Relaxed structures from a DFT study of W((CH3)3CN) adsorbed on W(110)

They can include metastable forms and reference structures, such as a clean host or a free molecule. Learned potentials proposed many of the starting structures, and made any amorphous part.

A slab (C4H9NW65), relaxed in rev-vdW-DF2 with the first 32 atoms held:
79
Lattice="10.9878 0 0 -3.6626 10.3594 0 0 0 25" pbc="T T F"
W 0 0 6
W 2.747 0 6
W 5.494 0 6
W 8.241 0 6
W -0.916 2.59 6
W 1.831 2.59 6
W 4.578 2.59 6
W 7.325 2.59 6
W -1.831 5.18 6
W 0.916 5.18 6
W 3.663 5.18 6
W 6.41 5.18 6
W -2.747 7.769 6
W 0 7.769 6
W 2.747 7.769 6
W 5.494 7.769 6
W 0.916 1.295 8.243
W 3.663 1.295 8.243
W 6.41 1.295 8.243
W 9.156 1.295 8.243
W 0 3.885 8.243
W 2.747 3.885 8.243
W 5.494 3.885 8.243
W 8.241 3.885 8.243
W -0.916 6.475 8.243
W 1.831 6.475 8.243
W 4.578 6.475 8.243
W 7.325 6.475 8.243
W -1.831 9.064 8.243
W 0.916 9.064 8.243
W 3.663 9.064 8.243
W 6.41 9.064 8.243
W 0 0.014 10.482
W -0.905 2.619 10.454
W 1.841 2.587 10.497
W 4.59 2.582 10.499
W 7.336 2.593 10.488
W 0.912 5.182 10.498
W 3.668 5.172 10.497
W 6.416 5.176 10.489
W 9.149 5.191 10.489
W 2.723 7.75 10.454
W -0.013 7.773 10.489
W 5.481 7.765 10.482
W 8.212 7.79 10.509
W 1.832 10.348 10.488
W 4.595 10.348 10.482
W -0.91 10.354 10.489
W 0.934 1.31 12.635
W -0.004 3.886 12.641
W 1.829 6.478 12.641
W 4.571 6.452 12.635
W 3.689 1.3 12.667
W 6.443 1.271 12.719
W 9.174 1.337 12.671
W 2.746 3.885 12.667
W 5.498 3.858 12.667
W 8.221 3.896 12.668
W -0.92 6.478 12.654
W 7.32 6.468 12.662
W 3.629 9.034 12.671
W -1.827 9.071 12.662
W 0.898 9.079 12.668
W 6.408 9.066 12.898
W 4.618 10.331 14.626
N 6.196 9.216 14.861
H 7.361 6.85 15.529
H -2.176 8.902 15.534
H 0.874 0.091 16.176
H 5.694 6.91 16.166
C 6.734 8.831 16.178
C 6.712 7.304 16.299
C -2.82 9.359 16.305
H 9.506 0.207 17.172
H 4.798 9.091 17.167
H 7.09 6.994 17.286
H -2.405 9.1 17.291
C 5.836 9.464 17.254
H 6.186 9.214 18.267

A slab (C4H9NW65), relaxed in rev-vdW-DF2 with the first 32 atoms held:
79
Lattice="10.9878 0 0 -3.6626 10.3594 0 0 0 25" pbc="T T F"
W 0 0 6
W 2.747 0 6
W 5.494 0 6
W 8.241 0 6
W -0.916 2.59 6
W 1.831 2.59 6
W 4.578 2.59 6
W 7.325 2.59 6
W -1.831 5.18 6
W 0.916 5.18 6
W 3.663 5.18 6
W 6.41 5.18 6
W -2.747 7.769 6
W 0 7.769 6
W 2.747 7.769 6
W 5.494 7.769 6
W 0.916 1.295 8.243
W 3.663 1.295 8.243
W 6.41 1.295 8.243
W 9.156 1.295 8.243
W 0 3.885 8.243
W 2.747 3.885 8.243
W 5.494 3.885 8.243
W 8.241 3.885 8.243
W -0.916 6.475 8.243
W 1.831 6.475 8.243
W 4.578 6.475 8.243
W 7.325 6.475 8.243
W -1.831 9.064 8.243
W 0.916 9.064 8.243
W 3.663 9.064 8.243
W 6.41 9.064 8.243
W 2.762 0.037 10.457
W -0.91 2.59 10.497
W 1.822 2.605 10.482
W 4.578 2.592 10.494
W 7.328 2.58 10.487
W 0.9 5.186 10.501
W 3.647 5.182 10.494
W 6.388 5.155 10.457
W 9.145 5.177 10.488
W -2.747 7.777 10.482
W 0.005 7.78 10.489
W 2.747 7.768 10.488
W 5.485 7.759 10.48
W 4.595 10.349 10.5
W -3.648 10.357 10.518
W 1.844 10.356 10.489
W 3.675 1.302 12.628
W 5.485 3.898 12.632
W 7.291 6.451 12.649
W 0.891 1.259 12.729
W 6.404 1.295 12.662
W 9.092 1.332 12.659
W 0 3.863 12.666
W 2.719 3.872 12.654
W 8.248 3.891 12.667
W 1.822 6.474 12.673
W 4.552 6.491 12.658
W -1.726 9.103 12.673
W 0.954 9.06 12.657
W 3.708 9.075 12.67
W -0.933 6.482 12.76
W 6.411 9.079 12.782
N -3.134 9.896 14.198
W -2.605 7.706 14.487
H 10.173 1.724 15.217
H 1.724 1.712 15.493
H 9.235 0.237 15.572
C -3.248 10.337 15.656
C 10.134 0.814 15.845
H 2.573 0.191 15.863
C 1.658 0.771 16.062
H 6.801 8.42 16.238
C 7.619 9.1 16.566
H -2.404 8.546 16.666
H 10.041 1.137 16.893
H 1.619 1.017 17.135
H 7.372 9.395 17.597

A slab (C4H9NW65), relaxed in rev-vdW-DF2 with the first 32 atoms held:
79
Lattice="10.9878 0 0 -3.6626 10.3594 0 0 0 25" pbc="T T F"
W 0 0 6
W 2.747 0 6
W 5.494 0 6
W 8.241 0 6
W -0.916 2.59 6
W 1.831 2.59 6
W 4.578 2.59 6
W 7.325 2.59 6
W -1.831 5.18 6
W 0.916 5.18 6
W 3.663 5.18 6
W 6.41 5.18 6
W -2.747 7.769 6
W 0 7.769 6
W 2.747 7.769 6
W 5.494 7.769 6
W 0.916 1.295 8.243
W 3.663 1.295 8.243
W 6.41 1.295 8.243
W 9.156 1.295 8.243
W 0 3.885 8.243
W 2.747 3.885 8.243
W 5.494 3.885 8.243
W 8.241 3.885 8.243
W -0.916 6.475 8.243
W 1.831 6.475 8.243
W 4.578 6.475 8.243
W 7.325 6.475 8.243
W -1.831 9.064 8.243
W 0.916 9.064 8.243
W 3.663 9.064 8.243
W 6.41 9.064 8.243
W 2.745 -0.001 10.494
W 8.243 0 10.488
W 10.981 0.014 10.494
W 1.814 2.594 10.482
W 4.549 2.563 10.457
W 7.317 2.582 10.489
W 10.061 2.602 10.501
W -1.832 5.192 10.488
W 0.917 5.175 10.497
W 3.67 5.167 10.517
W 6.403 5.177 10.483
W -2.731 7.798 10.457
W 0.01 7.769 10.487
W 2.763 7.757 10.5
W 5.501 7.781 10.48
W 1.839 10.348 10.489
W 3.66 1.281 12.628
W 7.336 6.515 12.649
W -1.846 9.068 12.632
W 0.918 1.326 12.654
W 6.426 1.261 12.657
W 9.154 1.304 12.673
W 5.491 3.773 12.674
W 0.02 3.892 12.666
W 2.771 3.92 12.728
W -0.92 6.465 12.668
W 1.775 6.523 12.659
W 3.668 9.019 12.67
W 0.914 9.07 12.662
W 6.385 9.084 12.658
W 8.228 3.899 12.76
W 4.565 6.469 12.78
N 4.274 4.84 14.196
W 6.515 5.067 14.487
H 1.776 5.442 15.201
H 2.57 3.027 15.484
H 2.897 6.792 15.576
C 3.814 4.81 15.653
C 2.625 5.756 15.838
H 4.278 2.691 15.857
C 3.444 3.381 16.056
H 5.337 6.3 16.246
C 4.949 5.307 16.567
H 5.777 4.563 16.663
H 2.278 5.737 16.884
H 3.194 3.34 17.128
H 4.59 5.445 17.598

A slab (C4H9NW65), relaxed in rev-vdW-DF2 with the first 32 atoms held:
79
Lattice="10.9878 0 0 -3.6626 10.3594 0 0 0 25" pbc="T T F"
W 0 0 6
W 2.747 0 6
W 5.494 0 6
W 8.241 0 6
W -0.916 2.59 6
W 1.831 2.59 6
W 4.578 2.59 6
W 7.325 2.59 6
W -1.831 5.18 6
W 0.916 5.18 6
W 3.663 5.18 6
W 6.41 5.18 6
W -2.747 7.769 6
W 0 7.769 6
W 2.747 7.769 6
W 5.494 7.769 6
W 0.916 1.295 8.243
W 3.663 1.295 8.243
W 6.41 1.295 8.243
W 9.156 1.295 8.243
W 0 3.885 8.243
W 2.747 3.885 8.243
W 5.494 3.885 8.243
W 8.241 3.885 8.243
W -0.916 6.475 8.243
W 1.831 6.475 8.243
W 4.578 6.475 8.243
W 7.325 6.475 8.243
W -1.831 9.064 8.243
W 0.916 9.064 8.243
W 3.663 9.064 8.243
W 6.41 9.064 8.243
W 5.483 0.013 10.501
W 8.223 0.004 10.482
W -0.908 2.578 10.517
W 1.825 2.588 10.482
W 4.577 2.602 10.488
W 7.327 2.585 10.497
W -1.816 5.168 10.5
W 0.923 5.191 10.48
W 3.679 5.209 10.457
W 6.419 5.18 10.487
W -2.739 7.759 10.489
W 0.002 7.77 10.488
W 2.74 7.784 10.494
W 5.492 7.769 10.494
W 7.295 10.333 10.457
W -0.924 10.352 10.489
W 2.757 3.925 12.649
W 4.563 6.479 12.632
W 6.407 9.051 12.629
W 0.915 1.184 12.673
W 6.43 1.303 12.665
W 9.182 1.331 12.729
W 5.49 3.876 12.667
W 8.184 3.934 12.658
W -0.91 6.429 12.671
W 1.807 6.494 12.658
W 7.323 6.48 12.662
W -1.815 9.03 12.657
W 0.913 9.074 12.673
W 3.665 9.096 12.654
W 3.65 1.309 12.76
W -0.015 3.879 12.781
N -0.303 2.249 14.197
W 1.938 2.479 14.487
H 8.158 2.721 15.22
H 9.089 0.364 15.511
H 9.205 4.138 15.548
C -0.755 2.213 15.656
C 8.994 3.094 15.837
H 10.814 0.125 15.882
C 9.943 0.771 16.076
H 0.697 3.785 16.214
C 0.356 2.784 16.558
H 1.221 2.084 16.671
H 8.666 3.082 16.888
H 9.699 0.729 17.15
H -0.008 2.921 17.587

A slab (C4H9NW65), relaxed in rev-vdW-DF2 with the first 32 atoms held:
79
Lattice="10.9878 0 0 -3.6626 10.3594 0 0 0 25" pbc="T T F"
W 0 0 6
W 2.747 0 6
W 5.494 0 6
W 8.241 0 6
W -0.916 2.59 6
W 1.831 2.59 6
W 4.578 2.59 6
W 7.325 2.59 6
W -1.831 5.18 6
W 0.916 5.18 6
W 3.663 5.18 6
W 6.41 5.18 6
W -2.747 7.769 6
W 0 7.769 6
W 2.747 7.769 6
W 5.494 7.769 6
W 0.916 1.295 8.243
W 3.663 1.295 8.243
W 6.41 1.295 8.243
W 9.156 1.295 8.243
W 0 3.885 8.243
W 2.747 3.885 8.243
W 5.494 3.885 8.243
W 8.241 3.885 8.243
W -0.916 6.475 8.243
W 1.831 6.475 8.243
W 4.578 6.475 8.243
W 7.325 6.475 8.243
W -1.831 9.064 8.243
W 0.916 9.064 8.243
W 3.663 9.064 8.243
W 6.41 9.064 8.243
W 2.746 0 10.49
W 5.491 0.002 10.494
W 8.246 0.005 10.496
W 1.81 2.604 10.515
W 4.571 2.591 10.49
W 7.317 2.587 10.491
W 10.07 2.579 10.482
W 0.895 5.176 10.466
W 3.66 5.175 10.496
W 6.405 5.181 10.484
W 9.163 5.156 10.482
W -2.743 7.768 10.487
W 0.014 7.783 10.483
W 2.774 7.795 10.452
W 5.501 7.768 10.49
W -3.655 10.354 10.493
W 9.158 1.286 12.64
W 8.241 3.884 12.632
W 1.863 6.49 12.629
W 3.663 9.052 12.643
W 0.922 1.264 12.665
W 3.663 1.299 12.659
W 6.4 1.288 12.656
W 2.785 3.886 12.683
W 5.483 3.883 12.661
W -0.976 6.484 12.698
W 4.606 6.465 12.673
W 7.299 6.474 12.667
W -1.829 9.049 12.676
W 0.909 9.058 12.675
W 6.412 9.053 12.662
W 0.002 3.874 12.87
W 0.521 5.849 14.654
N 0.238 3.96 14.864
H 0.65 1.28 15.217
H 9.277 2.099 15.398
H 2.007 2.226 15.913
C 0.953 1.945 16.053
C 0.049 3.178 16.104
C 9.568 2.758 16.233
H 8.905 3.637 16.216
H 0.856 1.354 16.977
H 9.411 2.209 17.174
H 1.498 4.388 17.205
C 0.446 4.073 17.29
H -0.2 4.969 17.335
H 0.326 3.539 18.245

A slab (C4H9NW65), relaxed in rev-vdW-DF2 with the first 32 atoms held:
79
Lattice="10.9878 0 0 -3.6626 10.3594 0 0 0 25" pbc="T T F"
W 0 0 6
W 2.747 0 6
W 5.494 0 6
W 8.241 0 6
W -0.916 2.59 6
W 1.831 2.59 6
W 4.578 2.59 6
W 7.325 2.59 6
W -1.831 5.18 6
W 0.916 5.18 6
W 3.663 5.18 6
W 6.41 5.18 6
W -2.747 7.769 6
W 0 7.769 6
W 2.747 7.769 6
W 5.494 7.769 6
W 0.916 1.295 8.243
W 3.663 1.295 8.243
W 6.41 1.295 8.243
W 9.156 1.295 8.243
W 0 3.885 8.243
W 2.747 3.885 8.243
W 5.494 3.885 8.243
W 8.241 3.885 8.243
W -0.916 6.475 8.243
W 1.831 6.475 8.243
W 4.578 6.475 8.243
W 7.325 6.475 8.243
W -1.831 9.064 8.243
W 0.916 9.064 8.243
W 3.663 9.064 8.243
W 6.41 9.064 8.243
W 0.007 0.003 10.49
W -0.9 2.626 10.461
W 1.842 2.587 10.488
W 4.595 2.575 10.504
W 7.33 2.595 10.523
W -1.825 5.187 10.477
W 0.916 5.179 10.495
W 3.663 5.175 10.482
W 6.417 5.177 10.498
W 2.727 7.744 10.456
W -0.01 7.775 10.496
W 5.485 7.762 10.485
W 8.233 7.775 10.494
W 1.838 10.346 10.489
W -0.911 10.358 10.493
W 4.573 10.358 10.473
W 9.233 1.285 12.647
W -0.024 3.872 12.639
W 2.745 3.88 12.647
W -0.929 6.45 12.647
W 1.83 6.476 12.632
W 0.959 1.276 12.663
W 3.681 1.297 12.656
W 5.432 3.916 12.696
W 8.223 3.858 12.738
W 4.603 6.456 12.658
W 7.318 6.494 12.652
W 3.643 9.041 12.655
W -1.832 9.051 12.669
W 0.909 9.086 12.661
W 6.47 1.307 12.845
W 6.408 9.053 12.759
N 6.739 3.057 14.062
W 4.675 10.298 14.492
H 6.771 5.344 15.549
C 6.707 3.167 15.559
H 4.656 3.905 15.639
H 4.792 2.132 15.736
H 8.376 4.577 15.681
H 8.536 1.99 15.751
C 7.322 4.502 15.997
H 6.968 1.065 16.068
C 5.257 3.079 16.052
C 7.517 2.026 16.197
H 7.279 4.602 17.093
H 5.225 3.142 17.151
H 7.64 2.177 17.28
